Relaxed structures from a DFT study of an interstitial O2 molecule in amorphous InGaZnO4 of low density (5.53 g/cm³)

They can include metastable forms and reference structures, such as a clean host or a free molecule. Learned potentials proposed many of the starting structures, and made any amorphous part.

A periodic cell (Ga24In24O98Zn24, net moment 2 μB), relaxed in r2SCAN:
170
Lattice="13.19 0 0 0 13.19 0 0 0 13.19" pbc="T T T"
O 1.72 3.641 -0.001
In 8.085 4.74 0.12
Zn 8.556 7.646 0.116
O 5.97 11.077 0.065
O 5.645 0.913 0.339
In 11.455 4.685 0.334
O 11.382 11.683 0.299
Ga 3.2 7.175 0.432
O 0.399 0.718 0.527
Zn 12.147 7.919 0.514
O 4.487 3.782 0.648
O 10.061 8.761 0.612
Ga 5.826 9.356 0.607
Zn 9.511 12.573 0.59
O 9.99 1.246 0.656
O 4.694 7.978 1.14
O 7.468 3.004 1.217
Zn 11.827 1.212 1.412
O 7.748 6.412 1.501
O 0.732 11.149 1.578
Zn 1.458 4.46 1.736
O 9.831 4.658 1.671
O 2.36 6.263 1.766
O 3.394 12.589 1.805
Ga 12.132 11.278 1.939
Zn 1.517 12.968 1.947
O 12.788 4.712 1.999
O 8.794 11.461 1.958
In 6.516 1.274 2.167
O 13.031 7.861 2.209
O 6.811 9.133 2.245
In 9.256 2.677 2.364
Ga 4.273 3.822 2.455
In 9.134 9.499 2.484
In 6.045 7.059 2.618
O 11.303 2.423 2.941
O 11.646 12.805 2.894
Ga 1.339 7.146 3.017
O 2.585 3.601 3.06
O 5.255 5.213 3.13
O 11.205 10.162 3.085
O 8.305 1.085 3.236
O 6.134 12.653 3.181
In 9.183 5.889 3.331
Ga 4.34 12.332 3.347
O 5.442 2.638 3.369
O 9.844 7.827 3.445
O 0.944 0.818 3.494
Ga 12.029 4.046 3.522
Zn 11.735 8.318 3.573
In 8.167 12.319 3.761
Ga 6.142 9.894 3.857
O 4.48 10.639 4.016
Zn 12.303 1.064 4.056
O 8.412 3.913 4.061
O 2.244 8.332 4.132
Ga 6.592 4.394 4.21
O 7.244 6.286 4.328
O 3.722 0.471 4.444
O 10.941 5.2 4.426
O 0.951 5.915 4.447
O 7.807 10.322 4.463
Zn 11.158 11.591 4.468
O 5.465 8.288 4.552
Zn 1.694 4.119 4.68
Ga 2.017 0.931 4.906
O 13.083 3.323 4.929
Zn 3.651 9.191 5.114
In 4.799 2.04 5.312
O 12.563 8.032 5.315
O 9.487 12.063 5.419
Zn 12.191 6.107 5.6
Zn 1.338 7.527 5.598
Ga 6.577 7.358 5.733
O 2.561 2.581 5.838
O 5.903 3.717 5.785
O 11.749 1.089 5.878
O 12.178 11.016 5.936
Zn 9.148 3.762 6.01
O 1.705 12.944 6.282
Ga 12.299 2.747 6.526
O 8.004 8.246 6.489
In 8.427 10.403 6.65
O 8.801 1.964 6.835
O 8.226 5.299 6.823
In 10.079 0.294 6.868
In 11.934 9.139 6.903
O 4.962 0.807 6.964
O 5.503 6.601 6.98
O 3.509 9.606 7.041
O 10.809 6.756 7.109
O 6.561 11.17 7.145
O 10.876 3.718 7.159
Zn 6.36 4.887 7.277
O 13.144 5.341 7.343
In 0.07 12.087 7.294
Ga 8.967 6.897 7.365
O 1.459 7.591 7.449
Ga 2.048 2.881 7.644
O 10.101 9.595 7.732
In 3.238 12.996 7.696
O 0.315 2.322 7.899
Ga 11.435 5.254 8.033
Zn 6.913 12.806 7.995
Ga 2.102 9.171 8.124
O 0.345 10.046 8.081
O 2.484 4.538 8.179
Zn 5.176 10.244 8.178
O 8.903 12.333 8.214
Zn 5.199 2.099 8.435
Ga 1.385 6.012 8.4
O 11.67 13.077 8.364
O 3.156 1.789 8.734
Zn 5.044 7.367 8.696
In 8.404 2.33 8.828
O 5.535 3.955 8.82
O 6.72 1.163 9.048
O 4.011 11.619 8.981
O 1.371 12.7 8.972
O 8.969 7.301 9.17
O 3.289 6.742 9.39
O 5.924 8.94 9.35
In 13.088 0.95 9.546
O 8.317 4.246 9.507
Zn 3.902 4.874 9.522
Ga 10.053 8.873 9.461
O 11.783 8.144 9.784
O 11.314 5.254 9.852
O 2.006 9.191 9.997
In 10.118 12.508 9.985
O 6.031 6.293 10.097
O 9.483 1.326 10.23
Ga 6.665 4.616 10.225
O 0.853 6.425 10.203
In 13.064 9.819 10.248
O 11.139 10.689 10.237
O 6.582 11.848 10.428
Ga 2.954 1.829 10.612
Zn 9.521 5.316 10.618
In 7.338 7.867 10.55
In 2.665 11.659 10.556
Ga 12.27 6.594 10.698
O 1.125 1.98 10.913
Ga 2.365 7.406 10.877
O 8.967 9.305 10.89
O 3.731 3.457 10.956
O 6.2 12.867 10.978
O 11.78 0.494 11.143
O 3.456 0.3 11.422
O 0.724 11.42 11.41
In 10.387 2.034 11.92
O 6.687 3.956 11.895
O 8.44 6.365 11.861
O 9.104 11.832 11.977
O 3.333 6.073 12.139
Zn 7.576 10.675 12.108
O 9.827 4.028 12.192
In 10.536 10.13 12.231
O 12.611 9.286 12.391
O 3.226 10.9 12.441
Zn 12.755 12.602 12.408
Ga 3.315 4.288 12.533
O 11.955 6.405 12.497
O 2.098 8.229 12.588
O 7.055 8.768 12.554
Ga 0.653 2.266 12.673
Zn 5.892 2.654 12.922
O 12.13 2.813 12.917
In 1.37 10.137 13.067
In 4.399 12.492 13.146

A periodic cell (Ga24In24O98Zn24, net moment 2 μB), relaxed in HSE06:
170
Lattice="13.19 0 0 0 13.19 0 0 0 13.19" pbc="T T T"
O 1.715 3.636 0.009
In 8.08 4.729 0.116
Zn 8.564 7.634 0.096
O 5.952 11.061 0.055
In 11.446 4.676 0.336
O 11.388 11.667 0.293
O 5.637 0.91 0.363
Ga 3.203 7.183 0.432
O 0.391 0.722 0.526
Zn 12.16 7.915 0.504
O 10.053 8.775 0.595
Ga 5.836 9.34 0.597
Zn 9.521 12.554 0.585
O 9.992 1.234 0.651
O 4.471 3.779 0.65
O 4.713 7.962 1.127
O 7.471 3.001 1.221
Zn 11.817 1.199 1.418
O 7.752 6.4 1.487
O 0.733 11.143 1.556
Zn 1.453 4.491 1.731
O 9.827 4.648 1.671
O 2.345 6.3 1.767
O 3.396 12.581 1.816
Ga 12.139 11.274 1.931
O 12.776 4.699 1.989
O 8.801 11.458 1.976
Zn 1.514 12.964 1.951
In 6.513 1.279 2.176
O 13.022 7.863 2.213
O 6.819 9.123 2.233
In 9.25 2.676 2.368
Ga 4.274 3.824 2.455
In 9.151 9.501 2.46
In 6.061 7.048 2.601
O 11.293 2.429 2.937
O 11.672 12.805 2.886
Ga 1.333 7.17 3.028
O 2.586 3.642 3.059
O 5.278 5.207 3.107
O 11.21 10.17 3.084
O 8.307 1.073 3.214
O 6.136 12.667 3.19
In 9.179 5.886 3.314
O 5.424 2.628 3.363
O 9.832 7.826 3.41
Ga 4.346 12.331 3.352
O 0.954 0.806 3.513
Ga 12.017 4.055 3.516
Zn 11.724 8.318 3.571
Ga 6.143 9.875 3.84
In 8.156 12.317 3.761
Zn 12.312 1.085 4.049
O 4.493 10.636 4.006
O 8.407 3.91 4.058
Ga 6.595 4.398 4.207
O 2.215 8.348 4.16
O 7.247 6.283 4.313
O 3.723 0.467 4.443
O 10.933 5.218 4.398
O 0.931 5.928 4.437
O 5.466 8.275 4.53
O 7.787 10.331 4.465
Zn 11.155 11.608 4.456
Zn 1.674 4.128 4.673
Ga 2.025 0.916 4.921
O 13.064 3.33 4.925
Zn 3.646 9.2 5.11
In 4.776 2.05 5.3
O 12.522 8.05 5.34
O 9.477 12.056 5.415
Zn 12.128 6.126 5.625
Zn 1.297 7.51 5.607
Ga 6.569 7.349 5.716
O 2.547 2.577 5.839
O 5.875 3.72 5.761
O 11.747 1.091 5.87
O 12.189 11.08 5.939
Zn 9.131 3.747 6.028
O 1.726 12.942 6.304
Ga 12.297 2.741 6.523
O 8.004 8.225 6.464
In 8.418 10.365 6.62
O 8.19 5.278 6.822
In 10.099 0.279 6.86
O 8.833 1.947 6.859
In 11.94 9.225 6.878
O 4.924 0.838 6.95
O 5.499 6.616 6.974
O 3.51 9.606 7.048
O 10.77 6.702 7.115
O 10.883 3.711 7.158
O 6.601 11.157 7.181
Zn 6.316 4.885 7.265
In 0.095 12.107 7.312
O 13.13 5.361 7.356
Ga 8.943 6.867 7.353
O 1.487 7.582 7.453
Ga 2.047 2.879 7.645
O 10.102 9.586 7.714
In 3.248 13.013 7.715
O 0.314 2.328 7.897
Ga 11.43 5.236 8.048
Zn 6.986 12.796 8.008
Ga 2.105 9.166 8.123
O 0.349 10.057 8.071
O 2.465 4.537 8.181
Zn 5.179 10.248 8.192
O 8.954 12.352 8.233
Zn 5.211 2.099 8.426
Ga 1.373 6.013 8.405
O 11.699 13.095 8.359
O 3.152 1.798 8.745
Zn 5.051 7.358 8.711
In 8.429 2.305 8.842
O 5.526 3.958 8.828
O 6.738 1.17 9.013
O 3.991 11.62 8.986
O 1.377 12.725 8.984
O 8.945 7.306 9.143
O 3.295 6.734 9.411
Ga 10.053 8.839 9.437
O 5.928 8.935 9.361
In 13.099 0.967 9.547
O 8.316 4.212 9.514
Zn 3.883 4.859 9.525
O 11.779 8.144 9.801
O 11.31 5.254 9.862
O 1.98 9.173 9.988
In 10.156 12.516 9.985
O 6.06 6.288 10.095
Ga 6.669 4.606 10.225
O 0.848 6.423 10.207
In 13.066 9.814 10.243
O 11.163 10.706 10.241
O 9.488 1.313 10.258
In 7.349 7.863 10.54
O 6.545 11.942 10.467
Ga 2.953 1.83 10.619
Zn 9.519 5.27 10.633
In 2.667 11.694 10.567
Ga 12.268 6.589 10.705
O 1.13 1.97 10.927
Ga 2.359 7.405 10.877
O 9 9.277 10.881
O 3.718 3.457 10.969
O 6.305 12.957 11.05
O 11.796 0.505 11.134
O 3.483 0.31 11.422
O 0.73 11.412 11.398
In 10.392 2.025 11.933
O 6.692 3.944 11.895
O 8.444 6.346 11.856
O 9.111 11.805 11.978
Zn 7.585 10.66 12.128
O 9.821 4.006 12.211
O 3.31 6.069 12.155
In 10.549 10.12 12.21
O 12.622 9.283 12.383
O 3.213 10.933 12.439
Zn 12.757 12.597 12.4
Ga 3.301 4.287 12.54
O 11.952 6.39 12.502
O 7.062 8.764 12.54
O 2.127 8.25 12.582
Ga 0.645 2.27 12.679
Zn 5.883 2.66 12.942
O 12.127 2.823 12.899
In 1.375 10.142 13.048
In 4.397 12.493 13.168

A periodic cell (Ga24In24O98Zn24, charge -1, net moment 1 μB), relaxed in r2SCAN:
170
Lattice="13.19 0 0 0 13.19 0 0 0 13.19" pbc="T T T"
In 8.091 4.762 0.116
Zn 8.546 7.686 0.086
O 6.015 11.11 0.234
O 5.704 0.919 0.3
In 11.46 4.707 0.335
O 11.39 11.678 0.307
Ga 3.224 7.194 0.442
O 0.406 0.734 0.509
Zn 12.161 7.934 0.511
O 4.498 3.777 0.636
O 10.069 8.764 0.617
Ga 5.877 9.364 0.627
Zn 9.516 12.561 0.603
O 9.989 1.244 0.66
O 4.728 7.984 1.147
O 7.485 3.025 1.218
Zn 11.835 1.217 1.406
O 7.767 6.43 1.489
O 0.757 11.169 1.563
Zn 1.475 4.469 1.729
O 9.846 4.672 1.678
O 3.441 12.613 1.731
O 2.38 6.274 1.771
Ga 12.158 11.287 1.942
Zn 1.569 12.996 1.894
O 12.806 4.728 1.994
O 8.829 11.481 2.015
In 6.535 1.266 2.141
O 13.027 7.847 2.215
O 6.867 9.111 2.263
In 9.267 2.684 2.361
Ga 4.29 3.81 2.442
In 9.16 9.508 2.478
In 6.067 7.049 2.616
O 11.313 2.432 2.934
O 11.655 12.809 2.896
Ga 1.339 7.139 3.019
O 2.599 3.61 3.051
O 5.279 5.199 3.116
O 11.238 10.169 3.094
O 8.316 1.091 3.23
O 6.141 12.684 3.214
In 9.2 5.9 3.333
Ga 4.348 12.324 3.287
O 5.448 2.619 3.35
O 0.956 0.822 3.458
Ga 12.039 4.057 3.51
O 9.85 7.844 3.463
Zn 11.745 8.322 3.587
Ga 6.155 9.888 3.848
In 8.161 12.336 3.803
Zn 12.319 1.067 4.048
O 4.484 10.622 3.957
O 8.435 3.913 4.063
O 2.235 8.335 4.126
Ga 6.611 4.379 4.201
O 7.258 6.277 4.324
O 3.717 0.441 4.415
O 10.968 5.226 4.409
O 0.968 5.918 4.459
O 5.479 8.274 4.535
O 7.78 10.349 4.513
Zn 11.157 11.602 4.476
Zn 1.705 4.118 4.675
Ga 2.02 0.92 4.88
O 13.089 3.319 4.909
Zn 3.672 9.165 5.081
In 4.804 2.01 5.291
O 12.573 8.044 5.327
O 9.491 12.063 5.449
Zn 12.2 6.117 5.613
Zn 1.353 7.537 5.613
Ga 6.58 7.342 5.731
O 2.558 2.576 5.808
O 5.914 3.69 5.762
O 11.729 1.087 5.862
Zn 9.146 3.751 6.023
O 12.182 11.043 5.951
O 1.678 12.956 6.266
Ga 12.294 2.741 6.499
O 7.996 8.234 6.497
In 8.412 10.402 6.685
O 8.216 5.289 6.814
In 10.06 0.297 6.898
O 8.805 1.97 6.856
In 11.977 9.169 6.917
O 4.883 0.839 6.97
O 5.492 6.567 6.954
O 3.562 9.463 7.012
O 10.885 3.724 7.136
O 10.803 6.732 7.101
Zn 6.354 4.856 7.263
O 13.154 5.354 7.347
O 6.587 11.167 7.278
In 0.057 12.128 7.318
Ga 8.967 6.88 7.358
O 1.416 7.627 7.468
Ga 2.053 2.89 7.614
O 10.117 9.566 7.723
In 3.196 13.028 7.697
O 0.314 2.347 7.867
Ga 11.446 5.245 8.032
O 2.502 4.553 8.118
Ga 2.14 9.198 8.135
O 0.384 10.094 8.09
Zn 5.153 10.219 8.174
O 8.961 12.295 8.288
Ga 1.405 6.028 8.397
O 11.66 13.124 8.372
Zn 5.221 2.043 8.461
Zn 6.991 12.597 8.486
O 3.136 1.815 8.745
Zn 5.035 7.343 8.667
In 8.37 2.309 8.847
O 5.546 3.926 8.811
O 3.746 11.441 8.85
O 1.331 12.793 8.986
O 6.716 1.154 9.166
O 8.973 7.268 9.166
O 5.895 8.909 9.343
O 3.28 6.717 9.377
Ga 10.072 8.835 9.446
In 13.053 1.027 9.544
O 8.322 4.237 9.505
Zn 3.909 4.854 9.483
O 11.81 8.128 9.76
O 11.314 5.245 9.851
O 1.98 9.126 10.005
In 10.156 12.518 10.037
O 6.043 6.292 10.07
O 9.533 1.353 10.218
Ga 6.668 4.617 10.21
O 0.866 6.378 10.216
O 11.174 10.695 10.247
In 13.08 9.806 10.257
O 6.515 11.723 10.445
In 7.33 7.891 10.539
Ga 2.881 1.89 10.605
Zn 9.51 5.34 10.6
In 2.646 11.74 10.568
Ga 12.285 6.579 10.69
O 5.488 12.458 10.847
O 1.051 2.139 10.868
O 3.725 3.486 10.943
Ga 2.367 7.389 10.881
O 9.01 9.274 10.872
O 11.794 0.514 11.169
O 0.726 11.418 11.41
O 3.223 0.389 11.528
In 10.382 2.053 11.935
O 6.683 3.991 11.896
O 8.435 6.382 11.855
Zn 7.44 10.833 12.015
O 9.12 11.835 11.987
O 3.357 6.091 12.147
O 9.831 4.051 12.192
In 10.514 10.13 12.223
O 12.618 9.293 12.396
O 3.251 10.897 12.398
Zn 12.762 12.594 12.412
Ga 3.327 4.303 12.529
O 11.965 6.417 12.491
O 7.06 8.824 12.519
O 2.1 8.224 12.604
Ga 0.646 2.288 12.662
Zn 5.915 2.657 12.893
O 12.123 2.824 12.95
In 4.477 12.494 13.036
In 1.402 10.147 13.054
O 1.729 3.653 13.184

A periodic cell (Ga24In24O98Zn24, charge -1, net moment 1 μB), relaxed in HSE06:
170
Lattice="13.19 0 0 0 13.19 0 0 0 13.19" pbc="T T T"
O 1.724 3.648 0
In 8.087 4.751 0.115
Zn 8.558 7.677 0.066
O 5.998 11.094 0.236
O 5.708 0.914 0.318
In 11.452 4.697 0.339
O 11.4 11.66 0.303
Ga 3.234 7.2 0.437
O 0.401 0.737 0.504
Zn 12.175 7.93 0.5
O 4.485 3.768 0.634
O 10.07 8.774 0.599
Ga 5.895 9.348 0.622
Zn 9.533 12.541 0.603
O 9.994 1.232 0.658
O 4.753 7.966 1.132
O 7.492 3.023 1.223
Zn 11.831 1.21 1.41
O 7.774 6.42 1.478
O 0.764 11.162 1.542
Zn 1.473 4.502 1.72
O 9.844 4.662 1.68
O 3.445 12.617 1.74
O 2.369 6.312 1.767
Ga 12.172 11.283 1.935
Zn 1.568 12.995 1.895
O 12.797 4.716 1.984
O 8.839 11.474 2.036
In 6.537 1.272 2.148
O 13.023 7.851 2.217
O 6.879 9.101 2.259
In 9.264 2.683 2.367
Ga 4.294 3.81 2.439
In 9.182 9.509 2.451
In 6.084 7.04 2.601
O 11.307 2.441 2.93
O 11.683 12.81 2.886
O 2.603 3.65 3.046
Ga 1.339 7.165 3.026
O 5.306 5.19 3.089
O 11.247 10.176 3.091
O 8.32 1.079 3.211
O 6.144 12.7 3.221
O 5.43 2.605 3.342
In 9.197 5.9 3.316
Ga 4.356 12.327 3.289
O 9.841 7.844 3.43
O 0.967 0.814 3.476
Ga 12.032 4.068 3.504
Zn 11.739 8.323 3.583
Ga 6.153 9.871 3.837
In 8.149 12.334 3.804
O 4.494 10.623 3.945
Zn 12.327 1.087 4.041
O 8.431 3.913 4.062
Ga 6.616 4.388 4.198
O 2.208 8.356 4.151
O 7.259 6.278 4.312
O 3.72 0.434 4.422
O 10.963 5.247 4.38
O 0.956 5.93 4.443
O 5.472 8.266 4.519
O 7.751 10.365 4.527
Zn 11.151 11.623 4.46
Zn 1.689 4.124 4.664
Ga 2.029 0.907 4.893
O 13.072 3.329 4.906
Zn 3.659 9.19 5.082
In 4.788 2.018 5.278
O 12.533 8.058 5.353
O 9.482 12.058 5.445
Zn 12.134 6.137 5.639
Zn 1.313 7.516 5.614
O 5.885 3.696 5.737
Ga 6.566 7.338 5.716
O 2.546 2.573 5.807
O 11.716 1.093 5.851
O 12.193 11.103 5.947
Zn 9.125 3.733 6.046
O 1.696 12.957 6.288
Ga 12.288 2.736 6.495
O 7.992 8.216 6.475
In 8.396 10.372 6.663
O 8.174 5.267 6.812
In 10.071 0.282 6.893
O 8.827 1.954 6.889
In 11.969 9.253 6.886
O 4.86 0.868 6.957
O 5.485 6.584 6.951
O 3.541 9.514 7.02
O 10.889 3.719 7.133
O 10.758 6.681 7.109
Zn 6.304 4.855 7.25
Ga 8.934 6.849 7.346
O 6.618 11.148 7.317
In 0.078 12.143 7.332
O 13.134 5.376 7.361
O 1.459 7.607 7.463
Ga 2.049 2.884 7.612
O 10.114 9.56 7.709
In 3.21 13.037 7.707
O 0.31 2.35 7.862
Ga 11.435 5.228 8.047
O 2.478 4.548 8.124
Ga 2.128 9.187 8.127
O 0.376 10.095 8.076
Zn 5.151 10.228 8.205
O 9 12.319 8.308
Ga 1.391 6.025 8.402
O 11.685 13.139 8.363
Zn 5.229 2.044 8.458
Zn 7.037 12.584 8.513
O 3.13 1.819 8.749
Zn 5.043 7.331 8.689
O 5.536 3.931 8.819
In 8.388 2.279 8.87
O 3.774 11.492 8.884
O 1.335 12.806 8.991
O 6.723 1.154 9.148
O 8.943 7.267 9.139
O 3.286 6.707 9.398
Ga 10.069 8.786 9.418
O 5.896 8.902 9.358
In 13.062 1.036 9.542
O 8.32 4.204 9.511
Zn 3.886 4.838 9.487
O 11.805 8.126 9.777
O 11.309 5.246 9.861
O 1.957 9.115 9.989
In 10.186 12.524 10.042
O 6.071 6.288 10.075
Ga 6.672 4.608 10.211
O 0.861 6.381 10.218
O 9.531 1.339 10.255
In 13.08 9.802 10.253
O 11.205 10.722 10.26
In 7.34 7.89 10.535
O 6.525 11.757 10.476
Ga 2.875 1.892 10.606
Zn 9.507 5.29 10.618
In 2.647 11.774 10.577
Ga 12.283 6.575 10.698
O 1.05 2.133 10.874
Ga 2.364 7.39 10.878
O 9.049 9.241 10.86
O 5.529 12.49 10.882
O 3.712 3.483 10.953
O 11.81 0.526 11.159
O 0.736 11.41 11.398
O 3.238 0.402 11.53
O 6.691 3.979 11.895
O 8.44 6.363 11.853
In 10.388 2.042 11.951
Zn 7.44 10.842 12.034
O 9.134 11.809 11.992
O 9.827 4.029 12.212
O 3.337 6.083 12.16
In 10.526 10.12 12.2
O 12.638 9.287 12.386
O 3.245 10.931 12.394
Zn 12.763 12.587 12.401
Ga 3.315 4.299 12.534
O 11.965 6.4 12.497
O 7.077 8.83 12.507
O 2.141 8.248 12.591
Ga 0.639 2.29 12.664
Zn 5.909 2.657 12.905
O 12.12 2.831 12.938
In 1.413 10.154 13.034
In 4.479 12.498 13.056

A periodic cell (Ga24In24O98Zn24, charge -2), relaxed in r2SCAN:
170
Lattice="13.19 0 0 0 13.19 0 0 0 13.19" pbc="T T T"
O 1.664 3.687 0.018
O 5.949 11.114 0.015
Zn 8.34 7.677 0.139
In 8.024 4.758 0.152
O 11.307 11.749 0.34
O 5.63 0.927 0.37
In 11.399 4.717 0.402
Zn 12.857 7.769 0.424
Ga 3.122 7.218 0.474
O 0.342 0.76 0.558
O 9.654 8.944 0.632
Ga 5.722 9.407 0.609
Zn 9.395 12.608 0.618
O 9.941 1.284 0.7
O 4.423 3.838 0.668
O 4.574 8.059 1.199
O 7.419 3.038 1.27
Zn 11.776 1.226 1.461
O 7.631 6.407 1.52
O 0.686 11.227 1.64
O 9.767 4.702 1.714
Zn 1.41 4.493 1.77
O 2.368 6.276 1.838
O 3.362 12.661 1.82
O 12.749 4.749 2.048
Ga 12.074 11.328 1.967
Zn 1.481 13.045 1.992
O 8.737 11.577 2.076
In 6.469 1.316 2.21
O 6.749 9.16 2.226
O 13.178 7.895 2.281
In 9.216 2.716 2.417
Ga 4.214 3.862 2.484
In 9.05 9.578 2.545
In 5.971 7.094 2.655
O 11.268 2.464 2.972
O 11.583 12.828 2.961
O 2.526 3.647 3.095
O 11.168 10.179 3.086
O 5.211 5.234 3.18
Ga 1.464 7.198 3.162
O 8.246 1.152 3.308
O 6.049 12.779 3.324
O 5.345 2.649 3.385
In 9.169 5.927 3.395
O 9.819 7.867 3.435
Ga 4.254 12.373 3.405
O 0.867 0.902 3.508
Zn 11.725 8.323 3.515
Ga 12.015 4.064 3.58
Ga 6.104 9.895 3.849
O 4.46 10.634 3.895
In 8.079 12.394 3.869
Zn 12.231 1.074 4.122
O 8.403 3.946 4.119
Ga 6.573 4.428 4.248
O 7.218 6.306 4.344
O 2.336 8.403 4.256
O 10.973 5.29 4.437
O 3.581 0.478 4.52
O 7.757 10.341 4.479
Zn 11.078 11.578 4.511
O 0.999 5.996 4.564
O 5.45 8.309 4.58
Zn 1.711 4.208 4.765
Ga 1.897 1.061 4.959
O 13.081 3.376 4.986
In 4.749 2.042 5.343
O 12.493 8.086 5.31
Zn 3.669 9.385 5.332
O 9.401 12.085 5.499
Zn 12.278 6.138 5.608
Zn 1.274 7.77 5.677
O 5.923 3.686 5.798
Ga 6.526 7.352 5.762
O 11.552 1.236 5.877
O 2.571 2.707 5.855
O 11.994 11.004 6.028
Zn 9.075 3.728 6.116
O 2.955 11.161 6.123
O 1.377 0.277 6.507
O 7.949 8.252 6.515
Ga 12.253 2.8 6.574
In 8.371 10.405 6.695
O 1.789 10.613 6.848
O 8.208 5.318 6.862
In 10.037 0.299 6.962
O 4.913 0.787 6.968
O 8.718 1.962 6.97
O 5.504 6.517 6.987
In 11.791 9.084 6.976
O 10.827 3.804 7.149
O 10.77 6.863 7.182
O 6.526 11.167 7.213
Zn 6.354 4.832 7.329
In 0.076 11.938 7.349
O 13.106 5.406 7.369
Ga 8.912 6.923 7.415
O 3.853 8.966 7.387
O 1.306 7.692 7.529
In 3.166 12.846 7.519
Ga 2.001 2.864 7.674
O 9.958 9.585 7.845
O 0.221 2.467 8.004
Ga 11.397 5.315 8.041
Ga 2.145 9.227 8.145
O 2.44 4.543 8.202
Zn 6.833 12.737 8.181
O 13.148 9.963 8.309
Zn 5.168 10.243 8.276
O 8.839 12.377 8.329
Ga 1.384 6.066 8.416
O 11.635 13.062 8.391
Zn 5.09 1.972 8.507
Zn 4.834 7.5 8.536
O 3.077 1.751 8.754
O 5.504 3.837 8.82
In 8.219 2.234 8.952
O 3.986 11.631 8.993
O 1.33 12.643 9.036
O 8.868 7.249 9.239
O 6.564 1.037 9.275
O 3.162 6.738 9.402
O 5.868 8.909 9.439
In 13.079 0.939 9.519
O 8.229 4.194 9.543
Zn 3.919 4.913 9.492
Ga 9.902 8.867 9.567
O 11.226 5.246 9.863
O 5.838 6.2 10.048
O 11.575 8.147 10.059
O 1.956 9.231 10.052
In 10.072 12.531 10.075
Ga 6.569 4.57 10.242
O 0.757 6.464 10.218
O 9.396 1.334 10.336
In 12.954 9.813 10.366
O 11.03 10.71 10.402
In 2.618 11.68 10.549
Ga 2.918 1.835 10.619
Zn 9.41 5.339 10.599
In 7.165 7.779 10.567
Ga 12.185 6.554 10.739
O 1.091 1.966 10.947
Ga 2.26 7.439 10.888
O 8.766 9.33 10.931
O 3.679 3.485 10.973
O 11.749 0.557 11.152
O 3.442 0.313 11.448
O 0.679 11.454 11.48
O 6.638 3.946 11.928
O 8.325 6.366 11.878
In 10.355 2.084 11.963
Zn 7.514 10.606 12.039
O 8.986 11.86 12.026
O 9.788 4.089 12.228
O 3.247 6.141 12.168
In 10.449 10.125 12.344
Zn 12.679 12.644 12.424
Ga 3.255 4.334 12.534
O 6.815 8.702 12.522
O 12.563 9.342 12.532
O 3.21 10.896 12.458
O 12.105 6.353 12.563
Ga 0.603 2.298 12.687
O 1.861 8.202 12.704
Zn 5.816 2.671 12.958
O 12.087 2.86 12.952
In 1.349 10.247 13.126
In 4.371 12.525 13.148
